Relaxed surfaces of Pd6CuCd5 (Immm)

Miller indices refer to the conventional cell with roughly a = 4.3 Å, b = 7.4 Å, c = 12.8 Å. A slab's termination, or an adsorbate's site, needn't be the most stable one. Unless it was free, the lattice is the bulk crystal's, which may come from another functional.

A (001) slab (10 Cd, 2 Cu and 12 Pd atoms), relaxed in r2SCAN:
24
Lattice="4.2586 0 0 0 7.1839 0 0 0 25.011" pbc="T T F"
Cd 0 0 7.079
Cd 0 3.592 7.083
Pd 2.129 1.714 7.397
Pd 2.129 5.47 7.397
Pd 0 1.71 9.282
Cd 2.129 3.592 9.332
Pd 0 5.474 9.282
Cu 2.129 0 9.368
Cd 0 0 11.418
Pd 2.129 1.757 11.399
Cd 0 3.592 11.411
Pd 2.129 5.427 11.399
Cd 2.129 0 13.6
Pd 0 1.835 13.612
Cd 2.129 3.592 13.593
Pd 0 5.349 13.612
Cu 0 3.592 15.643
Cd 0 0 15.679
Pd 2.129 1.882 15.729
Pd 2.129 5.302 15.729
Pd 0 1.878 17.614
Pd 0 5.306 17.614
Cd 2.129 0 17.928
Cd 2.129 3.592 17.932

A (123) slab (25 Cd, 5 Cu and 30 Pd atoms), relaxed in r2SCAN:
60
Lattice="7.6345 0 0 1.0045 11.0969 0 0 0 23.7176" pbc="T T F"
Cd 2.923 1.282 7.129
Cd 0.536 3.201 7.108
Cd 3.476 6.801 7.097
Cd 1.05 8.709 7.105
Cd 6.3 10.567 7.115
Pd 0.301 0.398 7.34
Pd 5.559 2.309 7.323
Pd 3.254 4.076 7.313
Pd 0.756 5.946 7.33
Cu 5.825 5.016 7.416
Pd 6.025 7.761 7.43
Pd 3.723 9.556 7.437
Pd 6.798 3.807 9.521
Cd 1.794 4.726 9.545
Pd 4.431 5.74 9.502
Pd 2.119 7.537 9.487
Pd 7.246 9.342 9.51
Pd 3.866 0.076 9.569
Cd 6.5 1.017 9.564
Pd 1.54 1.929 9.584
Cd 4.14 2.885 9.577
Cd 7.04 6.569 9.598
Cu 4.668 8.426 9.597
Cd 2.287 10.269 9.599
Pd 5.576 7.235 11.818
Pd 3.27 9.078 11.826
Cd 5.845 9.981 11.827
Cu 2.473 0.719 11.859
Pd 5.045 1.629 11.854
Cd 7.74 2.554 11.891
Pd 2.68 3.458 11.892
Cd 5.332 4.424 11.867
Pd 8.009 5.301 11.899
Cd 2.975 6.268 11.859
Cd 8.253 8.112 11.85
Pd 8.54 10.906 11.864
Pd 1.08 1.363 14.149
Cd 3.664 2.266 14.119
Cu 1.283 4.109 14.121
Cd 6.545 5.966 14.12
Cd 1.81 9.651 14.14
Pd 4.411 10.606 14.134
Cd 6.08 0.422 14.154
Pd 6.339 3.194 14.208
Pd 3.832 4.998 14.23
Pd 1.519 6.796 14.216
Cd 4.156 7.81 14.173
Pd 6.787 8.729 14.197
Pd 2.227 2.98 16.28
Pd 7.56 4.775 16.287
Cu 7.76 7.519 16.302
Pd 4.645 1.041 16.378
Pd 5.195 6.589 16.387
Pd 2.696 8.46 16.405
Pd 8.026 10.227 16.394
Cd 2.023 0.157 16.589
Cd 7.285 1.969 16.603
Cd 4.9 3.826 16.613
Cd 2.475 5.734 16.621
Cd 5.415 9.334 16.61

A (100) slab (25 Cd, 5 Cu and 30 Pd atoms), relaxed in r2SCAN:
60
Lattice="7.1839 0 0 0 12.7828 0 0 0 22.8971" pbc="T T F"
Cd 0 2.201 7.042
Cd 0 10.582 7.042
Cd 3.592 2.061 7.068
Cd 0 6.391 7.052
Cd 3.592 10.722 7.068
Pd 1.89 4.309 7.298
Pd 5.294 4.309 7.298
Pd 1.89 8.474 7.298
Pd 5.294 8.474 7.298
Pd 1.652 0 7.391
Pd 5.532 0 7.391
Cu 3.592 6.391 7.387
Cd 3.592 0 9.338
Pd 1.742 2.1 9.278
Pd 5.442 2.1 9.278
Cd 0 4.282 9.295
Pd 1.839 6.391 9.326
Pd 5.345 6.391 9.326
Cd 0 8.5 9.295
Pd 1.742 10.683 9.278
Pd 5.442 10.683 9.278
Cu 0 0 9.395
Cd 3.592 4.27 9.383
Cd 3.592 8.513 9.383
Pd 1.743 0 11.449
Pd 5.441 0 11.449
Cd 0 2.103 11.449
Cd 3.592 2.118 11.449
Pd 1.797 4.29 11.449
Pd 5.387 4.29 11.449
Cd 0 6.391 11.449
Cu 3.592 6.391 11.449
Pd 1.797 8.493 11.449
Pd 5.387 8.493 11.449
Cd 0 10.68 11.449
Cd 3.592 10.665 11.449
Cu 0 0 13.502
Cd 3.592 4.27 13.515
Cd 3.592 8.513 13.515
Cd 3.592 0 13.559
Pd 1.742 2.1 13.619
Pd 5.442 2.1 13.619
Cd 0 4.282 13.603
Pd 1.839 6.391 13.571
Pd 5.345 6.391 13.571
Cd 0 8.5 13.603
Pd 1.742 10.683 13.619
Pd 5.442 10.683 13.619
Pd 1.652 0 15.506
Pd 5.532 0 15.506
Cu 3.592 6.391 15.511
Pd 1.89 4.309 15.599
Pd 5.294 4.309 15.599
Pd 1.89 8.474 15.599
Pd 5.294 8.474 15.599
Cd 3.592 2.061 15.829
Cd 0 6.391 15.845
Cd 3.592 10.722 15.829
Cd 0 2.201 15.855
Cd 0 10.582 15.855

A (112) slab (40 Cd, 8 Cu and 48 Pd atoms), relaxed in r2SCAN:
96
Lattice="8.3513 0 0 -4.0081 14.7335 0 0 0 27.093" pbc="T T F"
Pd 0.717 6.075 7.648
Cu -0.798 8.218 7.592
Pd -1.222 13.374 7.648
Cd 2.106 3.591 7.706
Cd 0.087 10.919 7.667
Cd 3.345 6.437 8.089
Cd 1.359 13.794 8.102
Pd 3.714 1.405 8.196
Pd 1.676 8.752 8.19
Cd 6.384 1.83 8.638
Cd 4.391 9.187 8.593
Pd 4.66 4.046 8.676
Pd 2.65 11.382 8.675
Pd 5.872 6.878 9.046
Cd -0.991 4.56 9.124
Cd -3.002 11.946 9.131
Pd 3.831 14.243 9.125
Pd 0.62 2.296 9.584
Pd -1.394 9.669 9.596
Cd 2.093 0.015 9.843
Cd 0.121 7.346 9.947
Pd 1.741 4.976 10.068
Pd -0.276 12.349 10.054
Cu 3.194 2.701 10.417
Cu 1.196 10.076 10.438
Pd 4.792 0.45 10.593
Pd 2.815 7.828 10.583
Cd 4.316 5.475 10.936
Cd 2.302 12.82 10.938
Pd 3.868 10.569 11.132
Pd 5.857 3.22 11.159
Cd 7.41 0.908 11.439
Cd 5.423 8.253 11.427
Pd -3.432 13.287 11.748
Pd -1.431 5.897 11.779
Cd 0.168 3.663 11.937
Cd -1.848 11.042 11.945
Pd 1.721 1.357 12.229
Pd -0.292 8.736 12.253
Cd 1.281 6.387 12.459
Cd -0.741 13.761 12.454
Pd 2.84 4.061 12.726
Pd 0.819 11.441 12.731
Cd 2.359 9.189 12.95
Cd 4.362 1.813 12.963
Pd 3.916 6.806 13.303
Pd 1.909 14.163 13.295
Cu 3.432 11.921 13.53
Cu 5.422 4.554 13.563
Pd 6.945 2.312 13.798
Pd 4.938 9.669 13.79
Cd -1.857 7.286 14.143
Cd -3.86 14.662 14.13
Pd -0.316 5.034 14.362
Pd -2.337 12.414 14.367
Cd 1.243 2.714 14.639
Cd -0.779 10.088 14.634
Pd 0.795 7.739 14.84
Pd 2.79 0.384 14.864
Cd 2.351 5.432 15.148
Cd 0.335 12.812 15.156
Pd 3.934 3.188 15.345
Pd 1.934 10.578 15.314
Cd 5.452 0.834 15.654
Cd 3.431 8.222 15.666
Pd 2.997 13.255 15.934
Pd 4.986 5.906 15.961
Cd 6.552 3.655 16.155
Cd 4.537 11 16.157
Pd -0.282 1.292 16.5
Pd -2.313 8.647 16.509
Cu -0.693 6.399 16.655
Cu -2.691 13.774 16.676
Pd 0.778 4.126 17.039
Pd -1.238 11.499 17.025
Cd 0.381 9.129 17.146
Cd 2.417 1.726 17.25
Pd 1.896 6.806 17.497
Pd -0.117 14.179 17.509
Pd 5.023 2.232 17.968
Cd 3.505 4.529 17.962
Pd 2.981 9.597 18.047
Cd 1.493 11.915 17.969
Pd 6.204 5.093 18.418
Pd 4.193 12.429 18.417
Cd 4.462 7.287 18.5
Cd 2.47 14.645 18.455
Pd 0.796 0.336 18.897
Pd -1.174 7.723 18.903
Cd 7.495 2.681 18.991
Cd 5.509 10.038 19.004
Pd 1.725 3.101 19.445
Cd 0.415 5.556 19.426
Pd -0.214 10.4 19.445
Cd -1.604 12.884 19.387
Cu 1.3 8.257 19.501
